Relaxed structures: amorphous SiO2/HfO2 with an oxide layer of 75% Na and 25% Ba

Each slab has the added oxide between SiO2 below and HfO2 above. Learned potentials melted, quenched and relaxed it. DFT then relaxed only its middle, for up to 12 steps.

A slab (Ba2Hf24Na6O101Si24), relaxed in r2SCAN:
157
Lattice="10.5 0 0 0 10.5 0 0 0 29" pbc="T T F"
O 0.847 8.879 5.295
O 0.932 1.259 5.511
O 0.265 6.257 5.622
O 2.784 7.264 5.637
Si 1.23 7.497 6.065
Si 0.783 10.255 6.146
O 1.045 3.868 6.216
O 5.348 8.243 6.247
O 8.918 4.305 6.284
O 4.71 5.647 6.375
Si 10.377 4.962 6.529
Si 4.135 7.156 6.494
Si 1.398 2.364 6.64
O 9.794 10.191 6.742
O 8.168 1.87 6.866
O 2.973 2.084 6.941
O 4.761 0.127 7.032
O 6.418 3.913 7.062
Si 7.937 3.423 7.239
O 7.31 9.97 7.247
O 2.071 10.156 7.164
Si 5.804 9.42 7.315
Si 8.584 0.428 7.489
Si 3.33 0.616 7.571
Si 5.347 4.935 7.691
O 1.03 7.616 7.695
O 0.608 2.029 8.021
O 10.328 5.417 8.091
O 3.703 7.353 8.053
O 4.253 4.157 8.6
O 5.888 6.121 8.713
O 8.192 3.64 8.812
O 5.713 8.797 8.819
Si 0.256 6.779 8.86
O 9.165 0.664 9.011
Si 4.938 7.411 9.11
O 3.46 0.611 9.178
O 1.875 3.661 9.514
Si 0.893 2.377 9.627
O 9.549 7.431 9.697
Si 8.593 2.218 9.755
O 1.557 6.432 9.771
Si 3.402 3.901 9.953
O 10.015 2.733 10.364
O 4.174 7.47 10.538
Si 3.259 1.112 10.702
O 1.622 1.334 10.657
O 7.468 1.843 10.777
O 3.928 2.629 10.792
Si 2.762 6.643 10.789
O 3.396 5.154 11.03
Si 9.079 7.415 11.28
O 7.549 7.521 11.554
O 3.941 0.184 11.772
Ba 6.601 10.238 11.758
O 2.015 7.52 11.925
O 10.017 6.194 12.029
O 10.025 8.56 12.125
Si 0.539 7.366 12.588
Ba 5.949 5.85 13.234
Na 3.882 9.033 13.15
O 3.698 6.955 13.815
O 0.936 7.082 14.129
O 6.046 9.235 14.2
Na 0.192 4.397 14.568
Si 2.441 6.625 14.662
O 6.049 3.925 14.934
O 2.344 5.015 15.136
Na 3.915 3.273 15.454
O 6.373 6.891 15.521
Si 6.312 8.561 15.618
O 2.408 7.122 16.241
O 0.009 2.873 16.275
O 9.127 5.239 16.29
O 7.857 8.622 16.301
Si 6.474 3.545 16.415
O 7.95 2.827 16.583
Na 8.033 0.375 16.85
Si 2.554 5.538 16.763
O 5.305 9.009 16.826
Si 9.317 3.695 16.877
O 5.46 2.415 17.024
Hf 7.799 6.659 16.955
Na 2.988 9.122 17.145
O 4.019 5.165 17.191
O 6.649 4.856 17.438
O 1.378 4.91 17.616
Na 0.417 1.709 18.278
O 9.41 3.935 18.557
O 9.217 7.115 18.648
O 6.62 7.2 18.578
O 1.548 10.257 18.567
O 6.643 0.184 18.736
O 9.327 10.468 18.741
O 4.098 0.147 18.752
O 4.066 7.322 18.81
Hf 5.309 1.774 18.942
Hf 5.202 5.564 18.877
O 1.29 7.327 18.892
Hf 5.45 8.991 18.956
O 4.46 3.65 19.139
Hf 0.216 5.625 19.079
Hf 0.196 9.008 19.258
O 1.799 2.086 20.028
O 6.949 2.247 20.022
Hf 8.092 0.249 20.236
O 6.951 5.29 20.196
Hf 2.704 0.227 20.264
Hf 7.941 7.152 20.327
Hf 2.936 3.62 20.42
Hf 8.282 3.667 20.361
O 1.699 5.274 20.361
Hf 2.792 7.285 20.375
O 6.895 8.891 20.447
O 4.151 8.962 20.738
O 4.207 1.804 20.821
O 9.331 1.937 20.824
O 9.474 5.481 20.778
O 4.193 5.604 20.768
O 9.373 8.877 20.816
O 1.579 9.017 20.769
O 8.26 0.187 22.449
O 3.013 3.698 22.447
O 8.261 3.696 22.444
O 3.008 7.19 22.449
O 3.012 0.189 22.451
O 8.258 7.19 22.451
O 0.286 0.189 22.647
O 5.536 0.19 22.644
O 0.286 3.693 22.644
O 5.537 3.691 22.639
O 5.535 7.19 22.646
O 0.284 7.192 22.652
Hf 4.424 1.942 22.933
Hf 9.674 1.941 22.931
Hf 4.42 5.441 22.932
Hf 9.671 5.441 22.936
Hf 4.421 8.939 22.933
Hf 9.671 8.941 22.939
Hf 1.757 0.189 24.034
Hf 7.006 0.189 24.032
Hf 1.758 3.692 24.031
Hf 7.008 3.692 24.028
Hf 1.757 7.19 24.036
Hf 7.006 7.189 24.034
O 3.051 1.943 24.403
O 8.3 1.944 24.398
O 3.049 5.441 24.406
O 8.3 5.44 24.408
O 3.048 8.94 24.404
O 8.298 8.941 24.409
O 0.611 1.942 24.457
O 5.861 1.943 24.457
O 0.608 5.439 24.463
O 5.859 5.44 24.457
O 0.608 8.943 24.467
O 5.858 8.941 24.46
